Relaxed structures from a DFT study of the etch step (*CH2)(*O)2SiF + H2O(g) → (*CH2)(*O)SiF(OH) + *OH (H2O breaking the Si-O back bond; CH2 in place of one of the site's O neighbours) on α-cristobalite SiO2(101) with 4.9 single silanols per nm²

They can include metastable forms, forms that only their symmetry keeps from distorting, and reference structures, such as a clean host or a free molecule. Many lattices were held, and may come from another functional. Learned potentials proposed many of the starting structures, and made any amorphous part.

A slab (1 C, 1 F, 19 H, 63 O and 32 Si atoms), relaxed in r2SCAN+rVV10 with the first 40 atoms held:
116
Lattice="12.8567 0 0 -2.0524 12.6918 0 0 0 25" pbc="T T F"
H 7.08 2.814 6
H 3.353 5.987 6
H -0.375 9.16 6
H 8.755 12.333 6
H 1.73 0.184 6.474
H 10.859 3.357 6.474
H 7.132 6.53 6.474
H 3.405 9.703 6.474
O 5.86 1.102 7.332
O 2.133 4.275 7.332
O 11.262 7.448 7.332
O 7.535 10.621 7.332
Si 6.589 2.542 7.355
Si 2.862 5.715 7.355
Si -0.866 8.888 7.355
Si 8.264 12.061 7.355
Si 2.254 0.295 7.843
O 9.267 0.518 7.774
Si 11.383 3.467 7.843
O 5.539 3.691 7.774
Si 7.656 6.64 7.843
O 1.812 6.864 7.774
Si 3.929 9.813 7.843
O 10.941 10.037 7.774
O 0 2.816 7.898
O 9.129 5.989 7.898
O 5.402 9.162 7.898
O 1.675 12.335 7.898
Si 5.232 0.017 8.345
O 2.383 1.84 8.29
Si 1.505 3.19 8.345
O 11.512 5.013 8.29
Si 10.634 6.363 8.345
O 7.785 8.186 8.29
Si 6.907 9.536 8.345
O 4.058 11.358 8.29
O 7.806 2.577 8.414
O 4.078 5.75 8.414
O 0.351 8.923 8.414
O 9.481 12.096 8.414
Si 1.645 8.064 8.848
Si 9.098 1.711 8.87
O 10.406 2.663 8.869
Si 5.379 4.896 8.853
O 6.681 5.851 8.864
O 2.953 9.017 8.867
Si 10.782 11.238 8.852
O -0.772 12.194 8.863
O 5.251 0.63 9.837
O 1.565 3.872 9.804
O 10.662 7.031 9.811
O 6.969 10.156 9.831
O 1.402 7.476 10.33
O 10.601 10.67 10.35
O 8.85 1.13 10.377
O 5.203 4.348 10.363
H 5.242 11.816 10.89
O 0.134 2.192 11.17
Si 0.881 3.623 11.236
O 9.159 5.424 11.218
Si 4.566 0.471 11.292
Si 9.989 6.816 11.256
O 5.506 8.49 11.273
Si 6.298 9.902 11.275
O 1.809 11.714 11.371
O 5.229 11.103 11.541
O 3.502 1.664 11.554
O -0.164 4.81 11.555
O 9 8.043 11.596
Si 9.414 1.398 11.898
Si 5.678 4.538 11.9
Si 1.915 7.671 11.851
Si -1.76 10.907 11.876
O 10.918 0.796 11.983
O 3.384 7.012 11.993
O 7.154 3.935 12.138
O -0.301 10.262 12.107
O 9.563 2.996 12.153
O 2.068 9.231 12.229
O -1.61 12.479 12.221
Si 12.451 1.156 12.295
Si 8.701 4.347 12.343
O 5.76 6.091 12.35
O 5.754 0.674 12.357
O 2.013 3.65 12.393
O 11.154 6.792 12.377
Si 4.894 7.455 12.353
O 7.425 9.945 12.431
Si 1.242 10.612 12.431
Si 3.331 2.776 12.732
Si -0.395 5.91 12.726
O 4.631 3.731 12.826
O 0.888 6.892 12.833
Si 8.794 9.134 12.784
O 10.012 10.197 12.836
C 8.508 0.553 13.28
H 6.891 12.236 13.299
Si 6.711 0.329 13.607
O -0.236 1.855 13.764
O 8.923 4.997 13.82
O 4.995 8.258 13.767
H 4.615 10.779 13.886
O 1.398 11.163 13.942
H 9.839 5.036 14.134
O -0.751 5.152 14.123
H 8.922 1.05 14.172
H 0.623 1.72 14.188
O 3.01 2.096 14.171
H -0.422 4.251 14.23
O 8.682 8.42 14.227
H 8.524 7.47 14.253
H 2.312 11.254 14.263
O 4.25 11.581 14.28
H 4.79 7.803 14.588
F 6.236 1.354 14.738
H 3.735 1.688 14.655

A slab (1 C, 1 F, 19 H, 63 O and 32 Si atoms), relaxed in r2SCAN+rVV10 with the first 40 atoms held:
116
Lattice="12.8567 0 0 -2.0524 12.6918 0 0 0 25" pbc="T T F"
H 7.08 2.814 6
H 3.353 5.987 6
H -0.375 9.16 6
H 8.755 12.333 6
H 1.73 0.184 6.474
H 10.859 3.357 6.474
H 7.132 6.53 6.474
H 3.405 9.703 6.474
O 5.86 1.102 7.332
O 2.133 4.275 7.332
O 11.262 7.448 7.332
O 7.535 10.621 7.332
Si 6.589 2.542 7.355
Si 2.862 5.715 7.355
Si -0.866 8.888 7.355
Si 8.264 12.061 7.355
Si 2.254 0.294 7.843
O 9.266 0.518 7.774
Si 11.383 3.467 7.843
O 5.539 3.691 7.774
Si 7.656 6.64 7.843
O 1.812 6.864 7.774
Si 3.929 9.813 7.843
O 10.942 10.037 7.774
O 0 2.816 7.898
O 9.129 5.989 7.898
O 5.402 9.162 7.898
O 1.675 12.335 7.898
Si 5.232 0.017 8.345
O 2.383 1.84 8.29
Si 1.505 3.19 8.345
O 11.512 5.013 8.29
Si 10.634 6.363 8.345
O 7.785 8.186 8.29
Si 6.907 9.536 8.345
O 4.058 11.358 8.29
O 7.806 2.577 8.414
O 4.078 5.75 8.414
O 0.351 8.923 8.414
O 9.48 12.096 8.414
Si 10.781 11.24 8.85
Si 9.098 1.711 8.869
O 10.406 2.666 8.866
Si 5.381 4.893 8.852
O 6.68 5.851 8.864
Si 1.65 8.064 8.852
O 2.954 9.028 8.877
O -0.77 12.192 8.868
O 5.22 0.66 9.822
O 1.562 3.864 9.81
O 10.661 7.019 9.819
O 6.914 10.176 9.824
O 1.456 7.479 10.344
O 10.593 10.659 10.344
O 8.87 1.132 10.368
O 5.215 4.313 10.352
O 0.138 2.186 11.196
Si 0.889 3.615 11.25
O 5.626 8.334 11.187
Si 4.587 0.491 11.292
O 9.179 5.406 11.253
Si 9.999 6.801 11.27
Si 6.261 9.824 11.254
H 4.226 10.734 11.259
O 1.931 11.681 11.398
O 3.455 1.613 11.58
O -0.144 4.813 11.575
O 9.011 8.032 11.61
O 5.09 10.882 11.666
Si 9.438 1.367 11.879
Si 5.716 4.463 11.886
Si 1.971 7.674 11.869
Si -1.741 10.888 11.861
O 10.937 0.744 11.968
O 9.619 2.961 12.15
O 7.194 3.855 12.111
O 3.448 7.047 12.051
O -0.267 10.257 12.054
O 2.112 9.24 12.239
O -1.588 12.455 12.216
O 5.776 0.753 12.338
Si 12.459 1.127 12.301
O 5.813 6.004 12.347
O 2.028 3.641 12.402
Si 8.731 4.293 12.351
O 11.174 6.803 12.387
Si 4.994 7.389 12.357
O 7.421 9.992 12.37
Si 1.263 10.608 12.435
Si 3.333 2.749 12.744
Si -0.367 5.926 12.733
Si 8.766 9.162 12.746
O 4.662 3.661 12.807
O 0.922 6.903 12.831
O 10.044 10.153 12.832
C 8.523 0.512 13.244
H 6.833 12.168 13.193
Si 6.723 0.4 13.591
O -0.243 1.793 13.784
O 8.945 4.904 13.843
O 5.123 8.156 13.783
H 4.545 10.878 13.857
O 1.35 11.158 13.949
O -0.728 5.2 14.146
H 8.991 0.925 14.151
H 0.603 1.637 14.224
O 3.032 2.092 14.198
H 9.859 4.903 14.163
H 6.005 8.197 14.177
O 8.401 8.485 14.178
H -0.299 4.358 14.337
H 2.248 11.31 14.29
O 4.2 11.676 14.279
H 8.904 7.717 14.466
F 6.307 1.465 14.706
H 3.786 1.804 14.722
